Relaxed structures: amorphous Si87Zr13 oxynitride with 57% N

A learned potential made each cell by melting and quenching, and DFT then relaxed it at 0 K.

A cell of the glass, with its volume free (N34O25Si33Zr5), relaxed in r2SCAN+rVV10:
97
Lattice="10.3473 0 0 0 10.3473 0 0 0 10.3473" pbc="T T T"
O 1.392 1.805 0.124
O 5.164 3.527 0.069
O 9.753 7.256 0.176
Si 7.853 1.705 0.629
N 9.172 2.762 0.649
Si 1.28 0.131 0.691
Si 4.13 0.454 0.69
Zr 5.21 5.783 0.692
O 5.487 9.931 0.692
Si 6.958 9.289 0.764
N 2.802 9.628 0.777
Si 2.961 7.852 1.027
O 7.17 5.024 1.143
O 7.942 0.179 1.239
N 3.07 4.489 1.152
Si 0.261 2.307 1.359
Si 4.242 3.24 1.501
O 6.835 2.395 1.749
Si 10.258 7.128 1.727
O 1.565 7.307 1.736
N 4.13 1.623 1.927
N 9.982 5.511 1.865
N 4.272 7.183 1.97
N 0.448 0.765 2.056
O 6.742 8.292 2.061
Si 6.964 3.924 2.363
O 0.479 3.307 2.643
N 5.281 4.142 2.783
O 9.661 8.132 2.82
Zr 2.078 5.383 3.036
Si 5.375 8.078 3.001
Si 9.756 4.525 3.184
O 8.184 4.161 3.41
Zr 5.762 0.93 3.544
N 4.445 9.44 3.454
Si 0.754 0.457 3.67
N 1.457 9.326 3.749
O 7.694 1.648 3.933
N 2.867 3.851 4.118
O 2.767 7.105 4.167
Si 3.029 8.904 4.204
N 0.392 5.22 4.347
Si 4.577 3.873 4.398
O 6.025 7.392 4.375
Si 10.088 8.579 4.376
O 1.543 1.533 4.517
O 9.665 0.012 4.564
N 5.044 2.283 4.88
N 6.773 9.944 4.999
Si 8.074 0.671 5.133
Si 1.989 2.884 5.223
N 8.636 8.056 5.305
Si 6.969 8.319 5.448
N 0.625 7.802 5.615
N 4.632 4.989 5.687
Si 2.199 7.28 5.761
N 3.151 8.684 5.935
Si 0.552 5.066 6.054
N 0.764 3.396 6.319
Si 4.681 2.003 6.531
O 3.032 2.521 6.488
O 7.087 5.022 6.467
N 2.08 5.794 6.523
O 8.114 1.388 6.598
Si 5.759 5.973 6.576
Si 9.634 7.531 6.587
O 4.453 0.425 6.828
N 9.653 5.851 6.901
N 6.525 7.581 6.986
Si 3.475 4.959 7.131
Si 3.235 9.792 7.227
Si 8.294 5.052 7.548
N 1.821 0.342 7.693
N 5.445 2.892 7.666
N 4.519 6.117 7.774
N 9.824 8.625 7.922
Si 8.357 2.03 8.099
Zr 1.471 2.53 8.116
O 9.858 1.235 8.319
N 8.809 3.639 8.29
Si 0.347 10.117 8.274
N 2.837 4.107 8.528
O 3.667 8.811 8.457
Si 6.963 7.457 8.732
N 7.894 6.04 8.896
Si 4.161 7.338 8.853
Si 5.513 2.332 9.195
N 7.161 1.702 9.401
O 4.282 1.267 9.607
Si 9.405 8.551 9.588
N 7.718 8.746 9.673
N 5.596 7.335 9.76
O 0.778 4.716 9.884
Si 2.386 4.986 9.94
N 3.021 6.693 9.994
N 0.233 9.717 9.975
Zr 9.11 4.862 10.223

A cell of the glass, with its volume free (N34O27Si34Zr5), relaxed in r2SCAN+rVV10:
100
Lattice="10.5743 0 0 0 10.5743 0 0 0 10.5743" pbc="T T T"
N 3.759 0.784 0.231
Si 8.344 4.095 0.242
N 6.679 4.57 0.317
N 3.807 8.015 0.313
Si 2.194 8.587 0.6
O 6.141 9.333 0.644
Si 0.628 3.778 0.917
O 1.318 7.244 0.945
N 9.566 3.187 1.044
N 1.278 2.201 1.218
Si 10.206 1.523 1.319
Si 3.018 1.787 1.34
O 3.581 3.352 1.34
Zr 8.218 9.655 1.27
Si 5.112 8.319 1.428
O 6.001 6.978 1.543
Si 6.413 5.449 1.778
O 2.172 9.477 1.944
O 9.25 8.12 2.024
O 0.551 5.015 2.135
O 3.02 5.791 2.323
Si 1.538 6.359 2.259
N 9.35 0.566 2.406
Si 3.685 4.324 2.69
N 7.775 5.107 2.73
N 5.306 4.736 2.878
N 4.66 9.026 2.913
N 3.368 1.101 2.994
Si 3.195 9.931 3.148
N 7.422 9.328 3.209
O 0.999 7.084 3.62
Si 8.825 8.414 3.628
Zr 9.614 5.343 3.797
Si 6.646 4.473 3.9
Si 10.039 0.445 4.002
N 0.745 1.453 4.033
N 3.045 3.515 3.986
Si 2.221 2.043 4.066
Si 5.965 9.307 4.078
N 6.739 2.793 4.229
N 10.172 9.286 4.31
O 9.248 3.524 4.416
Zr 4.89 1.949 4.572
N 8.591 7.048 4.61
N 2.366 9.501 4.564
Si 1.023 8.42 4.664
N 5.423 0.092 5.011
Si 8.201 2.461 5.06
N 8.89 0.909 5.255
O 0.235 5.342 5.439
N 6.615 5.342 5.439
N 6.171 8.311 5.494
O 3.026 1.653 5.61
Si 7.261 7 5.698
N 1.505 8.08 6.342
Si 2.523 9.544 6.292
O 0.874 2.853 6.465
N 7.767 3.085 6.634
O 5.121 3.162 6.593
Si 5.639 9.686 6.572
Si 6.474 4.187 6.678
Si 0.608 4.444 6.679
Si 8.665 0.136 6.776
O 4.012 9.311 6.764
Si 2.073 1.869 6.93
O 7.102 10.482 6.979
N 1.733 0.246 7.251
N 7.744 7.185 7.382
N 1.867 5.263 7.528
N 9.589 9.408 7.488
Si 1.569 6.978 7.628
Si 8.897 3.046 7.837
O 4.833 0.834 7.873
N 9.936 4.341 7.888
N 9.228 1.335 7.983
Si 4.534 2.392 7.979
Si 9.153 7.893 8.112
N 2.888 2.798 8.182
O 6.398 4.825 8.156
O 5.792 9.059 8.304
N 0.004 6.963 8.491
O 2.868 7.398 8.562
Si 6.779 7.819 8.67
Zr 0.383 10.365 8.731
Si 2.517 4.375 8.893
Si 10.389 5.376 9.19
O 5.358 2.859 9.298
O 8.254 2.994 9.447
O 5.673 6.879 9.401
Si 5.592 4.476 9.549
O 8.169 8.227 9.528
Si 8.575 1.292 9.591
N 3.958 5.137 9.557
Si 4.022 6.887 9.585
Zr 5.25 0.125 9.808
O 1.45 9.289 9.948
N 1.148 4.548 10.02
O 7.23 0.711 10.201
O 9.147 5.399 10.253
N 9.85 0.62 10.441

A cell of the glass, with its volume free (N34O25Si33Zr5), relaxed in r2SCAN+rVV10:
97
Lattice="10.4874 0 0 0 10.4874 0 0 0 10.4874" pbc="T T T"
Si 5.94 2.089 0.172
O 6.232 8.296 0.263
N 4.566 0.988 0.352
N 7.283 1.275 0.69
Si 10.155 7.575 0.938
Si 2.396 9.265 0.878
O 1.129 8.201 0.991
N 9.684 0.268 1.07
Si 2.781 4.692 1.103
Si 0.589 1.261 1.189
Si 7.84 4.374 1.276
N 2.017 0.383 1.385
N 6.228 3.424 1.368
N 3.388 3.049 1.505
O 7.268 5.871 1.545
Si 3.419 1.35 1.576
O 3.593 8.695 1.769
Zr 6.849 7.727 2.022
N 9.065 8.097 2.048
Si 4.763 3.797 2.33
N 4.021 5.339 2.269
O 0.677 2.26 2.441
N 1.496 4.957 2.389
Si 9.009 9.789 2.356
N 9.049 4.087 2.512
O 7.365 9.862 2.602
Si 0.328 3.786 2.815
Zr 6.727 1.51 2.874
O 4.074 0.691 3.065
Si 2.799 5.548 3.449
O 5.387 7.463 3.536
N 5.151 2.922 3.704
Zr 3.818 8.961 3.747
O 9.7 10.386 3.677
Si 8.817 3.633 4.134
O 2.599 7.034 4.081
N 8.007 2.188 4.279
Si 4.514 1.586 4.522
N 0.026 3.513 4.478
N 2.07 9.447 4.481
O 3.124 4.645 4.781
N 5.92 0.758 4.937
O 7.344 7.429 4.999
O 8.241 4.721 5.241
Si 5.734 7.303 5.171
Si 9.68 10.069 5.262
N 10.175 8.459 5.432
N 3.174 1.352 5.604
Si 2.073 0.059 5.704
O 0.462 0.829 5.696
Si 7.275 1.45 5.679
Si 0.319 2.552 5.828
Zr 1.562 7.76 5.831
N 4.707 8.543 5.794
O 8.399 0.244 6.043
Zr 8.907 6.817 6.088
Si 3.872 4.937 6.205
O 0.328 5.803 6.245
N 5.313 5.903 6.152
O 9.489 2.894 6.706
N 7.007 2.819 6.826
N 1.562 3.085 6.833
Si 8.258 3.977 6.77
N 4.313 3.439 6.947
N 2.064 9.532 7.041
Si 3.079 2.306 7.052
N 2.623 5.55 7.247
Si 1.108 4.725 7.287
Si 4.905 8.572 7.496
O 9.171 7.961 7.617
N 8.36 5.393 7.694
Si 5.752 3.39 7.837
Si 5.667 6.333 7.882
N 6.541 7.81 7.912
O 3.26 1.367 8.369
N 4.258 7.204 8.427
O 1.586 7.452 8.491
O 5.892 4.874 8.553
Si 1.68 9.092 8.593
N 5.268 9.912 8.553
N 0.147 4.467 8.707
Si 2.841 6.349 8.798
Si 9.356 8.582 9.02
O 5.76 2.434 9.114
O 0.195 9.515 9.133
O 9.126 1.763 9.229
Si 9.259 5.465 9.16
Si 6.552 8.927 9.266
Si 4.008 0.269 9.36
N 8.11 9.645 9.471
Si 9.972 3.128 9.64
N 2.815 9.557 9.741
N 9.54 7.032 9.956
N 2.684 5.412 10.137
Si 8.527 0.633 10.282
N 8.78 4.249 10.325
O 0.674 2.4 10.478

A cell of the glass, with its volume free (N34O25Si33Zr5), relaxed in r2SCAN+rVV10:
97
Lattice="10.5397 0 0 0 10.5397 0 0 0 10.5397" pbc="T T T"
N 8.458 6.687 0.05
N 8.393 2.503 0.084
Si 2.403 7.08 0.252
N 1.859 3.367 0.431
O 6.681 4.551 0.371
N 4.533 9.992 0.372
O 7.303 10.166 0.419
N 0.339 0.346 0.636
Zr 10.517 2.418 0.728
N 2.006 8.738 0.658
Si 6.986 3.05 0.845
O 5.625 2.151 0.948
Si 9.249 7.734 1.084
Si 3.293 9.584 1.503
Si 1.957 4.408 1.767
N 2.535 6.048 1.768
O 3.044 0.622 1.933
Si 7.242 9.614 1.946
O 0.245 4.382 2.032
N 8.952 9.215 2.025
Si 10.514 0.203 2.347
O 9.259 1.325 2.399
O 7.339 3.035 2.45
N 10.059 7.062 2.478
N 6.401 8.354 2.474
N 3.592 8.46 2.728
O 0.936 1.611 2.788
O 2.757 3.442 2.837
O 6.902 0.378 2.905
Si 2.566 1.797 2.97
Si 7.831 1.631 3.083
Si 9.999 5.456 3.065
O 8.45 5.101 3.206
Si 3.247 6.84 3.238
Si 9.599 8.444 3.431
Si 5.16 8.323 3.528
N 0.328 9.658 3.632
N 4.9 6.575 3.883
N 3.343 1.451 4.398
O 5.589 3.039 4.435
Zr 7.196 4.235 4.484
N 0.295 5.313 4.528
O 8.074 2.111 4.598
O 8.517 8.308 4.658
N 2.601 6.703 4.84
O 4.842 9.496 4.752
Si 3.792 0.067 5.344
Si 4.302 2.59 5.32
Si 0.718 9.627 5.333
Si 1.071 6.547 5.461
O 3.686 3.98 5.843
Zr 4.449 5.908 5.776
N 0.261 8.004 5.763
N 8.756 4.352 5.898
Si 10.429 4.42 5.933
N 2.264 9.936 5.995
N 9.787 10.235 6.144
Zr 9.106 1.661 6.234
Si 9.182 8.557 6.167
N 0.314 2.813 6.362
N 4.551 1.251 6.465
O 6.402 4.674 6.468
O 5.661 7.36 6.575
N 0.709 5.645 6.973
Si 7.801 4.254 7.298
N 8.389 7.776 7.455
N 7.917 2.566 7.685
Si 2.208 10.129 7.726
O 3.455 5.981 7.815
Si 6.668 7.543 7.82
O 1.804 1.146 7.881
Si 1.037 2.531 7.855
Si 4.556 0.962 8.123
Si 1.888 5.44 8.217
N 3.786 9.895 8.281
N 2.055 3.756 8.371
N 8.505 5.058 8.65
O 1.073 9.415 8.674
O 8.525 0.287 8.789
Zr 9.777 6.748 8.833
N 6.16 6.176 8.861
N 6.248 8.821 8.875
O 10.337 2.255 9.032
N 5.968 0.898 9.101
Si 8.626 1.942 9.071
Si 4.51 6.011 9.179
Si 7.096 10.209 9.364
N 3.803 1.897 9.452
Si 4.596 8.95 9.518
N 1.352 6.345 9.579
Si 3.019 3.348 9.726
O 4.044 4.641 9.928
Si 7.406 5.579 9.88
N 3.953 7.394 9.999
O 10.104 8.374 10.322
Si 0.786 9.5 10.304
Si 4.932 1.096 10.486

A cell of the glass, with its volume free (N34O27Si34Zr5), relaxed in r2SCAN+rVV10:
100
Lattice="10.6805 0 0 0 10.6805 0 0 0 10.6805" pbc="T T T"
O 5.055 2.247 0.266
O 4.029 7.604 0.326
Zr 1.054 0.47 0.495
O 10.361 3.286 0.504
N 7.723 3.353 0.634
Si 10.612 4.854 0.886
O 0.937 7.136 0.964
N 2.312 9.51 1.004
N 2.586 2.127 1.087
O 7.774 8.762 1.086
N 4.322 5.02 1.353
N 9.202 5.65 1.439
Zr 9.424 7.768 1.46
Si 4.242 1.765 1.623
Si 4.148 6.658 1.599
Si 8.069 4.462 1.922
Si 1.636 8.277 1.966
O 4.54 0.28 2.149
N 1.198 4.577 2.075
Si 1.528 2.925 2.242
O 8.421 0.613 2.332
Si 5.129 4.38 2.68
N 0.215 8.84 2.678
N 0.248 1.831 2.775
N 6.704 5.069 2.795
N 2.748 7.135 2.757
N 5.24 7.331 2.761
N 4.887 2.695 2.91
Si 9.217 1.925 3.025
O 8.821 3.466 2.966
O 8.203 7.298 3.294
Si 6.661 6.671 3.434
Si 4.901 10.564 3.727
Si 3.971 7.814 3.809
N 2.255 2.821 3.886
Zr 2.098 5.283 3.938
Si 7.985 10.646 3.942
O 4.143 4.682 4.013
N 3.662 9.406 4.054
N 6.43 10.242 4.09
Si 0.054 9.445 4.25
Si 0.93 1.766 4.416
Si 3.951 2.83 4.403
N 1.191 0.11 4.636
N 8.764 1.379 4.58
N 9.022 9.41 4.552
O 0.305 5.359 4.946
N 4.019 0.924 4.985
Si 8.286 7.84 4.967
N 6.625 7.154 5.081
O 0.934 8.389 5.136
O 3.928 7.047 5.239
Si 2.762 10.295 5.193
N 0.163 2.513 5.783
N 4.6 3.108 5.983
N 2.368 4.574 6.013
Si 9.138 1.984 6.104
N 9.165 7.173 6.133
Si 0.761 4.083 6.209
Si 5.307 7.036 6.181
Si 10.467 6.292 6.353
Si 4.73 1.522 6.519
O 8.312 3.325 6.525
Si 1.254 8.512 6.744
N 2.603 9.593 6.77
Si 3.827 4.374 6.891
O 6.179 1.027 6.981
O 1.171 6.926 7.031
O 5.418 8.415 7.045
N 5.03 5.657 7.188
O 8.743 0.869 7.259
N 10.376 4.86 7.272
O 3.716 1.112 7.721
Si 8.862 4.276 7.747
O 0.081 9.209 7.652
Si 7.315 0.668 8.092
O 7.711 5.336 8.153
Si 3.075 10.401 8.238
O 3.33 3.728 8.299
Si 6.137 5.588 8.562
Si 5.753 8.695 8.624
N 7.076 9.792 8.83
O 9.302 3.288 8.931
O 6.079 7.151 9.179
Si 0.553 9.262 9.204
N 4.211 9.479 9.199
N 1.683 10.678 9.293
N 1.792 8.048 9.39
N 7.378 1.641 9.54
N 5.688 4.254 9.537
O 0.152 5.552 10.05
O 2.676 5.616 10.067
Si 1.406 6.562 10.099
Si 6.465 2.916 10.249
Zr 3.669 3.939 10.211
Si 3.134 8.774 10.331
Si 9.025 2.604 10.359
N 10.081 9.244 10.438
O 9.701 1.099 10.642
Zr 8.219 10.252 10.596

A cell of the glass, with its volume free (N34O25Si33Zr5), relaxed in r2SCAN+rVV10:
97
Lattice="10.5797 0 0 0 10.5797 0 0 0 10.5797" pbc="T T T"
O 5.804 0.742 0.017
N 3.33 4.999 0.274
Si 3.356 8.145 0.309
Si 8.836 6.995 0.358
Si 9.218 10.557 0.398
O 7.644 5.89 0.504
N 1.645 7.625 0.459
Si 2.933 3.327 0.601
Si 6.816 1.559 1.073
N 10.568 9.762 1.05
O 1.485 3.472 1.431
N 4.172 2.555 1.451
N 8.115 0.473 1.633
Si 0.53 8.164 1.638
N 4.067 7.416 1.71
Si 3.946 5.683 1.778
N 9.788 7.062 1.771
N 2.073 0.653 1.871
Si 6.941 5.783 2.046
N 5.507 4.973 2.117
N 6.52 2.546 2.453
Si 0.794 10.436 2.522
Zr 3.998 0.822 2.696
N 6.719 7.356 2.71
Si 4.8 3.466 2.768
O 8.247 5.106 2.788
N 5.153 9.822 2.802
Si 1.696 4.085 2.946
Si 5.102 8.183 2.879
N 3.247 4.74 3.008
Si 9.65 5.912 3.083
N 1.1 8.808 3.109
O 0.462 5.151 3.227
Si 8.511 0.156 3.319
N 10.268 0.576 3.639
O 9.233 3.01 3.716
Si 7.603 2.63 3.778
Si 7.739 7.732 4.004
N 8.481 9.212 3.973
N 4.314 2.428 4.144
N 1.503 2.838 4.129
O 7.694 1.104 4.337
Si 10.496 2.209 4.364
O 4.602 7.58 4.375
N 9.209 6.856 4.456
Zr 10.408 8.769 4.715
O 7.003 3.554 4.945
Si 2.931 2.316 5.106
O 6.948 7.234 5.417
N 2.533 0.684 5.608
Si 5.31 6.913 5.645
N 5.062 5.201 5.847
N 10.451 2.14 6.11
O 2.409 5.585 6.135
Si 6.382 4.2 6.246
N 0.106 9.946 6.415
Si 0.893 0.822 6.472
N 0.404 7.434 6.501
Zr 8.849 6.629 6.594
N 3.117 3.045 6.7
Si 3.643 4.669 6.666
N 10.223 5.018 6.752
O 7.588 5.069 6.978
Si 1.068 5.928 6.989
O 4.999 7.597 7.067
Si 3.117 0.025 7.179
O 2.593 9.055 7.204
Si 10.179 3.418 7.305
Si 0.962 8.809 7.315
O 6.03 3.316 7.586
O 8.317 8.195 7.839
N 1.777 0.882 7.987
O 4.456 0.278 8.078
Si 2.29 2.545 8.207
N 8.856 3.072 8.34
O 0.917 3.395 8.272
O 3.897 4.874 8.261
N 1.629 6.153 8.634
Si 5.378 7.476 8.659
Zr 7.094 4.273 8.935
O 6.333 6.161 8.906
O 0.619 8.748 8.916
Si 7.763 9.125 9.055
N 6.054 8.997 9.161
N 8.44 0.097 9.385
Si 8.786 1.821 9.446
Si 3.162 5.78 9.368
N 3.945 7.276 9.538
Si 0.788 7.238 9.595
Si 4.977 10.294 9.605
O 9.865 6.574 9.745
N 2.718 2.321 9.827
Zr 1.808 0.5 10.418
O 7.548 2.536 10.408
N 3.528 9.8 10.415
O 10.075 1.441 10.462
O 8.321 8.485 10.524
